Relaxed structures: Pnma GdAlO3(001) on I4/mmm SrO2(001)

2 cells of GdAlO3(001) on 6 of SrO2(001), with [010] along [100]; the film is strained by +0.4% and −4.6% in the plane and +1.6% along its normal. The learned potential PET-MAD placed the film on the substrate, for up to three pairs of terminations. DFT then relaxed up to 6 Å on each side of the interface, with the rest of the substrate held and the rest of the film rigid, and the same atoms of each slab alone.

The interface (28 Al, 28 Gd, 156 O and 36 Sr atoms), relaxed in r2SCAN+rVV10:
248
Lattice="7.0633 0 0 0 10.595 0 0 0 51.2" pbc="T T F"
O 3.528 3.525 6.76
O 7.059 3.525 6.76
O 3.528 7.056 6.76
O 7.059 7.056 6.76
O 3.528 10.588 6.76
O 7.059 10.588 6.76
Sr 1.762 1.759 7.559
Sr 5.294 1.759 7.559
Sr 1.762 5.291 7.559
Sr 5.294 5.291 7.559
Sr 1.762 8.822 7.559
Sr 5.294 8.822 7.559
O 3.528 3.525 8.268
O 7.06 3.525 8.268
O 3.528 7.057 8.268
O 7.06 7.057 8.268
O 3.528 10.588 8.268
O 7.06 10.588 8.268
O 1.756 1.771 10.112
O 5.288 1.771 10.112
O 1.756 5.303 10.112
O 5.288 5.303 10.112
O 1.756 8.835 10.112
O 5.288 8.835 10.112
Sr 3.527 0 10.863
Sr 7.059 0 10.863
Sr 3.527 3.532 10.863
Sr 7.059 3.532 10.863
Sr 3.527 7.064 10.863
Sr 7.059 7.064 10.863
O 1.766 1.766 11.603
O 5.298 1.766 11.603
O 1.766 5.298 11.603
O 5.298 5.298 11.603
O 1.766 8.829 11.603
O 5.298 8.829 11.603
O 0 0 13.425
O 3.532 0 13.425
O 0 3.532 13.425
O 3.532 3.532 13.425
O 0 7.063 13.425
O 3.532 7.063 13.425
Sr 1.766 1.766 14.175
Sr 5.298 1.766 14.175
Sr 1.766 5.298 14.175
Sr 5.298 5.298 14.175
Sr 1.766 8.829 14.175
Sr 5.298 8.829 14.175
O 0 0 14.924
O 3.532 0 14.924
O 0 3.532 14.924
O 3.532 3.532 14.924
O 0 7.063 14.924
O 3.532 7.063 14.924
O 1.766 1.766 16.746
O 5.298 1.766 16.746
O 1.766 5.298 16.746
O 5.298 5.298 16.746
O 1.766 8.829 16.746
O 5.298 8.829 16.746
Sr 0 0 17.495
Sr 3.532 0 17.495
Sr 0 3.532 17.495
Sr 3.532 3.532 17.495
Sr 0 7.063 17.495
Sr 3.532 7.063 17.495
O 1.766 1.766 18.244
O 5.298 1.766 18.244
O 1.766 5.298 18.244
O 5.298 5.298 18.244
O 1.766 8.829 18.244
O 5.298 8.829 18.244
O 0 0 20.066
O 3.532 0 20.066
O 0 3.532 20.066
O 3.532 3.532 20.066
O 0 7.063 20.066
O 3.532 7.063 20.066
Sr 1.766 1.786 20.713
Sr 5.298 1.794 20.822
Sr 1.766 5.289 20.817
Sr 1.766 8.814 20.79
Sr 5.298 8.815 20.779
Sr 5.298 5.296 20.878
O 0.02 0.124 21.54
O 3.514 0.124 21.54
O 0.027 6.992 21.55
O 3.507 6.992 21.55
O 0.029 3.515 21.572
O 3.504 3.515 21.572
O 5.299 8.798 23.163
O 1.768 8.898 23.181
O 5.298 1.927 23.549
O 5.298 5.434 23.542
O 1.766 5.315 23.675
Sr 3.55 10.528 23.984
Sr 7.048 10.527 23.984
O 1.767 1.829 24.124
Sr 0.026 7.176 24.126
Sr 3.508 7.176 24.126
Sr 3.558 3.613 24.41
Sr 7.038 3.612 24.413
O 5.299 8.86 24.65
O 1.767 8.802 24.665
O 5.302 1.498 24.975
O 5.299 5.463 25.047
O 1.767 5.379 25.189
O 1.767 0.921 25.318
O 0.13 2.808 26.748
O 3.407 2.808 26.743
O 0.05 7.884 26.707
O 3.486 7.881 26.702
O 5.301 9.927 27.094
Gd 5.3 1.679 27.323
O 5.302 4.488 27.336
Gd 5.3 6.778 27.327
Gd 1.769 1.538 27.594
Gd 1.768 6.877 27.701
Al 3.63 9.439 27.707
Al 6.975 9.442 27.712
O 1.772 9.757 27.734
Al 3.575 4.198 27.876
Al 7.03 4.199 27.88
O 1.771 4.566 27.944
O 6.848 0.56 28.75
O 3.756 0.556 28.758
O 3.777 5.86 28.847
O 6.826 5.865 28.842
O 3.801 8.573 29.259
O 6.815 8.579 29.27
O 3.799 3.267 29.355
O 6.815 3.272 29.365
O 1.772 1.817 29.932
O 1.772 7.171 29.933
Al 0.002 1.721 30.341
Al 3.543 1.723 30.334
Al 3.544 7.058 30.346
Gd 1.775 9.523 30.309
Gd 1.774 4.152 30.422
Gd 5.305 4.646 30.373
Al 0.002 7.055 30.355
Gd 5.305 9.905 30.353
O 5.303 1.593 30.765
O 5.303 6.955 30.776
O 0.3 0.22 31.482
O 3.249 0.234 31.501
O 0.298 5.534 31.503
O 3.253 5.547 31.521
O 0.298 2.865 31.905
O 3.24 2.881 31.886
O 0.3 8.18 31.882
O 3.238 8.198 31.859
O 5.311 4.282 32.591
O 5.311 9.579 32.591
Gd 1.78 1.501 32.99
Gd 5.29 1.988 33.044
Al 0.004 4.393 33.016
Al 3.535 4.393 33.017
Gd 1.78 6.799 32.99
Gd 5.29 7.286 33.044
Al 0.004 9.691 33.016
Al 3.535 9.69 33.017
O 1.76 4.504 33.443
O 1.76 9.802 33.443
O 6.755 0.662 34.125
O 6.755 5.96 34.125
O 3.826 0.585 34.175
O 3.826 5.883 34.175
O 3.825 3.235 34.508
O 3.825 8.532 34.508
O 6.756 3.311 34.557
O 6.756 8.609 34.557
O 1.76 1.853 35.239
O 1.76 7.15 35.239
Gd 5.292 4.636 35.639
Gd 5.292 9.934 35.639
Al 0.004 1.744 35.666
Al 3.535 1.744 35.666
Gd 1.781 4.149 35.691
Al 0.004 7.042 35.666
Al 3.535 7.041 35.666
Gd 1.781 9.447 35.691
O 5.311 1.635 36.091
O 5.311 6.932 36.091
O 0.315 0.178 36.773
O 3.245 0.254 36.823
O 0.315 5.475 36.773
O 3.245 5.552 36.823
O 0.316 2.827 37.205
O 3.244 2.903 37.157
O 0.316 8.125 37.205
O 3.244 8.2 37.157
O 5.311 4.282 37.888
O 5.311 9.579 37.888
Gd 1.78 1.501 38.288
Gd 5.29 1.988 38.341
Al 0.004 4.393 38.313
Al 3.535 4.393 38.314
Gd 1.78 6.799 38.288
Gd 5.29 7.286 38.341
Al 0.004 9.691 38.313
Al 3.535 9.69 38.314
O 1.76 4.504 38.74
O 1.76 9.802 38.74
O 3.842 0.626 39.423
O 6.762 0.644 39.401
O 3.842 5.924 39.423
O 6.762 5.942 39.401
O 3.846 3.263 39.816
O 6.745 3.279 39.837
O 3.846 8.561 39.816
O 6.745 8.576 39.837
O 1.768 1.881 40.505
O 1.768 7.179 40.505
Gd 5.295 4.611 40.937
Gd 5.295 9.908 40.937
Al 0.009 1.747 40.952
Al 3.525 1.745 40.96
Gd 1.764 4.136 40.953
Al 0.009 7.045 40.952
Al 3.525 7.042 40.96
Gd 1.764 9.433 40.953
O 5.299 1.594 41.394
O 5.299 6.892 41.394
O 0.273 0.177 41.968
O 3.249 0.184 41.979
O 0.273 5.475 41.968
O 3.249 5.482 41.979
O 0.239 2.938 42.47
O 3.3 2.942 42.462
O 0.239 8.236 42.47
O 3.3 8.24 42.462
Gd 5.305 1.937 43.584
O 5.301 4.232 43.579
Al 0.081 4.646 43.56
Al 3.459 4.65 43.565
Gd 5.305 7.235 43.584
O 5.301 9.529 43.579
Al 0.081 9.943 43.56
Al 3.459 9.947 43.565
Gd 1.772 1.924 43.847
Gd 1.772 7.221 43.847
O 1.772 4.167 44.183
O 1.772 9.464 44.183
O 3.607 0.916 44.496
O 7.002 0.911 44.491
O 3.607 6.213 44.496
O 7.002 6.209 44.491

The strained slab of Pnma GdAlO3(001) alone (28 Al, 28 Gd and 84 O atoms), relaxed in r2SCAN+rVV10:
140
Lattice="7.0633 0 0 0 10.595 0 0 0 30.72" pbc="T T F"
O 3.478 2.581 6.446
O 3.478 7.879 6.446
O 0.052 2.586 6.454
O 0.052 7.883 6.454
O 5.298 4.646 6.854
O 5.298 9.943 6.854
Gd 5.297 1.629 7.275
Gd 5.297 6.927 7.275
Gd 1.765 1.573 7.38
Al 3.61 4.131 7.392
Al 6.989 4.136 7.399
O 1.769 4.521 7.376
Gd 1.765 6.871 7.38
Al 3.61 9.428 7.392
Al 6.99 9.433 7.399
O 1.769 9.818 7.376
O 3.706 0.456 8.588
O 6.891 0.464 8.578
O 3.706 5.754 8.588
O 6.891 5.762 8.578
O 3.836 3.207 8.935
O 6.781 3.217 8.949
O 3.836 8.504 8.935
O 6.781 8.514 8.949
O 1.771 1.884 9.63
O 1.771 7.182 9.63
Gd 1.775 4.234 9.998
Gd 5.303 4.578 10.049
Gd 1.775 9.532 9.998
Gd 5.303 9.875 10.049
Al 0.009 1.724 10.065
Al 3.534 1.726 10.057
Al 0.009 7.022 10.065
Al 3.534 7.024 10.057
O 5.302 1.601 10.454
O 5.302 6.899 10.454
O 0.317 0.226 11.202
O 3.231 0.242 11.222
O 0.317 5.524 11.202
O 3.231 5.54 11.222
O 3.247 2.899 11.55
O 3.247 8.197 11.55
O 0.287 2.878 11.574
O 0.287 8.175 11.574
O 5.309 4.283 12.286
O 5.309 9.58 12.286
Gd 1.778 1.502 12.686
Gd 5.289 1.989 12.74
Al 0.003 4.394 12.712
Al 3.534 4.394 12.713
Gd 1.778 6.8 12.686
Gd 5.289 7.287 12.74
Al 0.003 9.691 12.712
Al 3.534 9.691 12.713
O 1.759 4.505 13.138
O 1.759 9.803 13.138
O 6.753 0.663 13.821
O 6.753 5.96 13.821
O 3.825 0.586 13.87
O 3.825 5.884 13.87
O 3.824 3.235 14.204
O 3.824 8.533 14.204
O 6.754 3.312 14.253
O 6.754 8.61 14.253
O 1.759 1.854 14.935
O 1.759 7.151 14.935
Gd 5.29 4.637 15.334
Gd 5.29 9.935 15.334
Al 0.002 1.745 15.362
Al 3.534 1.744 15.362
Gd 1.779 4.15 15.387
Al 0.002 7.043 15.362
Al 3.534 7.042 15.362
Gd 1.779 9.447 15.387
O 5.309 1.636 15.787
O 5.309 6.933 15.787
O 0.314 0.179 16.469
O 3.244 0.255 16.519
O 0.314 5.476 16.469
O 3.244 5.553 16.519
O 0.314 2.828 16.901
O 3.243 2.903 16.852
O 0.314 8.126 16.901
O 3.243 8.201 16.852
O 5.309 4.283 17.584
O 5.309 9.58 17.584
Gd 1.778 1.502 17.983
Gd 5.289 1.989 18.037
Al 0.003 4.394 18.009
Al 3.534 4.394 18.01
Gd 1.778 6.8 17.983
Gd 5.289 7.287 18.037
Al 0.003 9.691 18.009
Al 3.534 9.691 18.01
O 1.759 4.505 18.435
O 1.759 9.803 18.435
O 3.84 0.627 19.119
O 6.761 0.645 19.097
O 3.84 5.925 19.119
O 6.761 5.942 19.097
O 3.845 3.264 19.512
O 6.744 3.28 19.533
O 3.845 8.562 19.512
O 6.744 8.577 19.533
O 1.766 1.882 20.201
O 1.766 7.179 20.201
Al 0.007 1.748 20.648
Gd 1.762 4.136 20.648
Gd 5.294 4.612 20.633
Al 0.007 7.046 20.648
Gd 1.762 9.434 20.648
Gd 5.294 9.909 20.633
Al 3.523 1.745 20.656
Al 3.523 7.043 20.656
O 5.298 1.595 21.09
O 5.298 6.893 21.09
O 0.272 0.178 21.663
O 3.248 0.185 21.675
O 0.272 5.476 21.663
O 3.248 5.482 21.675
O 0.237 2.939 22.166
O 3.299 2.943 22.158
O 0.237 8.237 22.166
O 3.299 8.241 22.158
Gd 5.303 1.938 23.279
O 5.299 4.233 23.275
Al 0.08 4.647 23.256
Al 3.458 4.65 23.26
Gd 5.303 7.235 23.279
O 5.299 9.53 23.275
Al 0.08 9.944 23.256
Al 3.458 9.948 23.26
Gd 1.771 1.924 23.543
Gd 1.771 7.222 23.543
O 1.77 4.168 23.879
O 1.77 9.465 23.879
O 3.606 0.917 24.192
O 7 0.912 24.187
O 3.606 6.214 24.192
O 7 6.21 24.187

The interface (28 Al, 28 Gd, 156 O and 36 Sr atoms), relaxed in r2SCAN+rVV10:
248
Lattice="7.0633 0 0 0 10.595 0 0 0 51.2" pbc="T T F"
O 3.528 3.525 6.602
O 7.059 3.525 6.602
O 3.528 7.056 6.602
O 7.059 7.056 6.602
O 3.528 10.588 6.602
O 7.059 10.588 6.602
Sr 1.762 1.759 7.4
Sr 5.294 1.759 7.4
Sr 1.762 5.291 7.4
Sr 5.294 5.291 7.4
Sr 1.762 8.822 7.4
Sr 5.294 8.822 7.4
O 3.528 3.525 8.11
O 7.06 3.525 8.11
O 3.528 7.057 8.11
O 7.06 7.057 8.11
O 3.528 10.588 8.11
O 7.06 10.588 8.11
O 1.756 1.771 9.954
O 5.288 1.771 9.954
O 1.756 5.303 9.954
O 5.288 5.303 9.954
O 1.756 8.835 9.954
O 5.288 8.835 9.954
Sr 3.527 0 10.705
Sr 7.059 0 10.705
Sr 3.527 3.532 10.705
Sr 7.059 3.532 10.705
Sr 3.527 7.064 10.705
Sr 7.059 7.064 10.705
O 1.766 1.766 11.445
O 5.298 1.766 11.445
O 1.766 5.298 11.445
O 5.298 5.298 11.445
O 1.766 8.829 11.445
O 5.298 8.829 11.445
O 0 0 13.267
O 3.532 0 13.267
O 0 3.532 13.267
O 3.532 3.532 13.267
O 0 7.063 13.267
O 3.532 7.063 13.267
Sr 1.766 1.766 14.016
Sr 5.298 1.766 14.016
Sr 1.766 5.298 14.016
Sr 5.298 5.298 14.016
Sr 1.766 8.829 14.016
Sr 5.298 8.829 14.016
O 0 0 14.765
O 3.532 0 14.765
O 0 3.532 14.765
O 3.532 3.532 14.765
O 0 7.063 14.765
O 3.532 7.063 14.765
O 1.766 1.766 16.587
O 5.298 1.766 16.587
O 1.766 5.298 16.587
O 5.298 5.298 16.587
O 1.766 8.829 16.587
O 5.298 8.829 16.587
Sr 0 0 17.336
Sr 3.532 0 17.336
Sr 0 3.532 17.336
Sr 3.532 3.532 17.336
Sr 0 7.063 17.336
Sr 3.532 7.063 17.336
O 1.766 1.766 18.085
O 5.298 1.766 18.085
O 1.766 5.298 18.085
O 5.298 5.298 18.085
O 1.766 8.829 18.085
O 5.298 8.829 18.085
O 0 0 19.907
O 3.532 0 19.907
O 0 3.532 19.907
O 3.532 3.532 19.907
O 0 7.063 19.907
O 3.532 7.063 19.907
Sr 5.309 8.827 20.6
Sr 1.744 1.769 20.662
Sr 5.317 1.776 20.678
Sr 1.782 5.29 20.664
Sr 5.278 5.282 20.674
Sr 1.771 8.829 20.651
O 3.506 3.497 21.396
O 0.021 3.56 21.396
O 3.553 7.109 21.4
O 7.048 7.072 21.385
O 3.563 10.569 21.386
O 7.044 10.557 21.399
O 1.689 1.777 23.243
O 5.32 1.811 23.195
O 1.833 5.298 23.245
O 5.281 5.252 23.189
O 1.643 8.877 23.19
O 5.19 8.823 23.448
Sr 3.487 0.071 23.789
Sr 0.005 7.014 23.795
Sr 3.518 3.483 24.008
Sr 7.05 3.577 24.013
Sr 3.515 7.051 24.068
Sr 0.003 10.58 24.101
O 1.733 1.736 24.745
O 5.303 1.727 24.689
O 1.754 5.326 24.744
O 5.249 5.307 24.681
O 1.892 8.834 24.664
O 5.514 8.752 24.903
O 3.46 2.749 26.622
O 3.401 7.806 26.575
O 0.139 9.885 26.635
O 0.031 4.343 26.658
O 5.226 0.789 27.219
O 5.22 5.992 27.263
Gd 5.24 8.919 27.267
Al 3.544 1.159 27.64
Gd 5.224 3.61 27.594
Gd 1.709 8.758 27.617
Al 6.975 0.716 27.707
Gd 1.713 3.496 27.695
Al 6.965 5.922 27.664
Al 3.539 6.371 27.671
O 1.734 1.022 27.771
O 1.727 6.098 27.757
O 6.8 7.658 28.533
O 6.773 2.328 28.744
O 3.647 10.062 28.742
O 3.677 4.803 28.929
O 3.73 2.104 29.134
O 3.684 7.386 29.117
O 6.847 10.355 29.246
O 6.83 5.043 29.257
O 1.71 8.865 29.914
O 1.718 3.559 29.969
Gd 1.782 0.744 30.24
Gd 5.282 0.971 30.306
Al 3.49 3.482 30.34
Al 7.026 3.511 30.344
Gd 1.788 6.02 30.257
Gd 5.264 6.296 30.298
Al 3.485 8.782 30.269
Al 7.026 8.832 30.305
O 5.264 3.461 30.703
O 5.259 8.77 30.661
O 0.228 1.97 31.424
O 0.215 7.274 31.381
O 3.192 2.097 31.589
O 3.195 7.398 31.579
O 3.213 4.76 31.727
O 3.22 10.069 31.674
O 0.24 4.643 31.867
O 0.236 9.934 31.858
O 5.263 0.771 32.54
O 5.263 6.068 32.54
Gd 1.732 3.287 32.94
Gd 1.732 8.585 32.94
Al 3.487 0.881 32.966
Al 7.02 0.882 32.965
Gd 5.242 3.774 32.993
Al 3.487 6.179 32.966
Al 7.02 6.179 32.965
Gd 5.242 9.072 32.993
O 1.712 0.993 33.392
O 1.712 6.29 33.392
O 3.778 2.372 34.124
O 6.707 2.448 34.074
O 3.778 7.669 34.124
O 6.707 7.745 34.074
O 3.777 5.021 34.457
O 6.708 5.097 34.506
O 3.777 10.318 34.457
O 6.708 10.395 34.506
O 1.712 3.639 35.188
O 1.712 8.936 35.188
Gd 1.733 0.638 35.64
Gd 5.244 1.125 35.588
Al 3.487 3.53 35.615
Al 7.019 3.531 35.615
Gd 1.733 5.935 35.64
Gd 5.244 6.423 35.588
Al 3.487 8.827 35.615
Al 7.019 8.828 35.615
O 5.263 3.421 36.04
O 5.263 8.718 36.04
O 0.267 1.964 36.722
O 0.267 7.261 36.722
O 3.197 2.04 36.772
O 3.197 7.338 36.772
O 3.196 4.689 37.106
O 3.196 9.986 37.106
O 0.268 4.613 37.154
O 0.268 9.911 37.154
O 5.263 0.771 37.837
O 5.263 6.068 37.837
Gd 1.732 3.287 38.237
Gd 1.732 8.585 38.237
Al 3.487 0.881 38.263
Al 7.02 0.882 38.262
Gd 5.242 3.774 38.29
Al 3.487 6.179 38.263
Al 7.02 6.179 38.262
Gd 5.242 9.072 38.29
O 1.712 0.993 38.689
O 1.712 6.29 38.689
O 6.718 2.451 39.33
O 6.718 7.748 39.33
O 3.786 2.356 39.436
O 3.786 7.654 39.436
O 3.811 5.012 39.69
O 3.811 10.309 39.69
O 6.723 5.107 39.836
O 6.723 10.404 39.836
O 1.708 3.631 40.454
O 1.708 8.929 40.454
Gd 1.721 0.693 40.915
Gd 5.206 1.088 40.935
Al 3.486 3.544 40.885
Al 7.019 3.536 40.878
Gd 1.721 5.99 40.915
Gd 5.206 6.386 40.935
Al 3.486 8.842 40.885
Al 7.019 8.833 40.878
O 5.266 3.438 41.307
O 5.266 8.735 41.307
O 0.191 1.97 41.928
O 0.191 7.268 41.928
O 3.182 4.821 42.148
O 3.182 10.118 42.148
O 3.253 2.126 42.182
O 3.253 7.424 42.182
O 0.235 4.688 42.566
O 0.235 9.985 42.566
O 5.249 0.8 43.452
Al 0.042 1.069 43.529
Gd 5.344 3.593 43.538
O 5.249 6.098 43.452
Al 0.042 6.366 43.529
Gd 5.344 8.89 43.538
Al 3.437 0.525 43.592
Gd 1.811 3.34 43.629
Al 3.437 5.822 43.592
Gd 1.811 8.637 43.629
O 1.796 1.014 44.04
O 1.796 6.312 44.04
O 6.94 2.618 44.506
O 6.94 7.915 44.506
O 3.564 4.258 44.588
O 3.564 9.556 44.588

The strained slab of Pnma GdAlO3(001) alone (28 Al, 28 Gd and 84 O atoms), relaxed in r2SCAN+rVV10:
140
Lattice="7.0633 0 0 0 10.595 0 0 0 32" pbc="T T F"
O 3.44 2.712 6.99
O 0.048 4.405 7.034
O 3.44 8.009 6.99
O 0.047 9.702 7.034
O 5.235 0.777 7.582
O 5.236 6.075 7.582
Gd 5.233 3.616 7.945
Gd 5.233 8.914 7.944
Al 6.98 0.641 8.032
Al 3.558 1.172 7.984
Al 6.98 5.939 8.032
Al 3.558 6.47 7.985
O 1.761 0.858 8.092
Gd 1.712 3.503 8.061
O 1.76 6.158 8.092
Gd 1.711 8.8 8.061
O 6.831 2.3 9.064
O 6.83 7.597 9.065
O 3.713 4.823 9.296
O 3.714 10.12 9.298
O 3.731 2.122 9.486
O 3.732 7.419 9.486
O 6.84 5.016 9.615
O 6.84 10.313 9.615
O 1.74 3.576 10.335
O 1.741 8.872 10.335
Gd 1.808 0.709 10.627
Gd 1.808 6.007 10.627
Gd 5.292 0.98 10.675
Al 3.511 3.476 10.708
Al 7.054 3.499 10.72
Gd 5.293 6.278 10.675
Al 3.511 8.774 10.708
Al 7.054 8.796 10.72
O 5.289 3.431 11.072
O 5.289 8.729 11.073
O 0.26 1.959 11.797
O 0.26 7.256 11.798
O 3.215 2.066 11.953
O 3.215 7.363 11.953
O 3.239 4.734 12.113
O 3.239 10.031 12.113
O 0.262 4.627 12.242
O 0.262 9.925 12.242
O 5.289 0.753 12.926
O 5.289 6.051 12.926
Gd 1.757 3.27 13.326
Gd 1.757 8.568 13.326
Al 3.513 0.864 13.352
Al 7.045 0.865 13.351
Gd 5.268 3.757 13.38
Al 3.513 6.162 13.352
Al 7.045 6.162 13.351
Gd 5.268 9.055 13.38
O 1.738 0.976 13.778
O 1.738 6.273 13.778
O 3.804 2.354 14.51
O 6.732 2.431 14.461
O 3.804 7.652 14.51
O 6.732 7.728 14.461
O 3.803 5.003 14.843
O 3.803 10.301 14.843
O 6.733 5.08 14.893
O 6.733 10.378 14.893
O 1.738 3.622 15.575
O 1.738 8.919 15.575
Gd 1.759 0.621 16.027
Gd 5.269 1.108 15.974
Al 3.513 3.512 16.002
Al 7.045 3.513 16.002
Gd 1.759 5.918 16.027
Gd 5.269 6.405 15.974
Al 3.513 8.81 16.002
Al 7.045 8.811 16.002
O 5.289 3.404 16.427
O 5.289 8.701 16.427
O 0.293 1.947 17.109
O 0.293 7.244 17.109
O 3.223 2.023 17.159
O 3.223 7.321 17.159
O 0.293 4.596 17.541
O 3.222 4.672 17.492
O 0.293 9.894 17.541
O 3.222 9.969 17.492
O 5.289 0.753 18.223
O 5.289 6.051 18.223
Al 3.513 0.864 18.649
Al 7.045 0.865 18.648
Gd 1.757 3.27 18.623
Al 3.513 6.162 18.649
Al 7.045 6.162 18.648
Gd 1.757 8.568 18.623
Gd 5.268 3.757 18.677
Gd 5.268 9.055 18.677
O 1.738 0.976 19.075
O 1.738 6.273 19.075
O 6.744 2.434 19.716
O 6.744 7.731 19.716
O 3.812 2.339 19.823
O 3.812 7.636 19.823
O 3.837 4.995 20.076
O 3.837 10.292 20.076
O 6.749 5.09 20.222
O 6.749 10.387 20.222
O 1.734 3.614 20.841
O 1.734 8.912 20.841
Gd 1.747 0.675 21.301
Gd 5.231 1.071 21.322
Al 3.511 3.527 21.271
Al 7.044 3.518 21.264
Gd 1.747 5.973 21.301
Gd 5.231 6.369 21.322
Al 3.511 8.825 21.271
Al 7.044 8.816 21.264
O 5.291 3.421 21.693
O 5.291 8.718 21.693
O 0.216 1.953 22.315
O 0.216 7.25 22.315
O 3.207 4.803 22.535
O 3.207 10.101 22.535
O 3.278 2.109 22.568
O 3.278 7.407 22.568
O 0.26 4.671 22.953
O 0.26 9.968 22.953
O 5.274 0.783 23.838
O 5.274 6.081 23.838
Al 0.067 1.052 23.915
Gd 5.37 3.576 23.924
Al 0.067 6.349 23.915
Gd 5.37 8.873 23.924
Al 3.462 0.507 23.978
Gd 1.836 3.323 24.016
Al 3.462 5.805 23.978
Gd 1.836 8.62 24.016
O 1.822 0.997 24.427
O 1.822 6.295 24.427
O 6.966 2.601 24.892
O 6.966 7.898 24.892
O 3.59 4.241 24.974
O 3.59 9.539 24.974
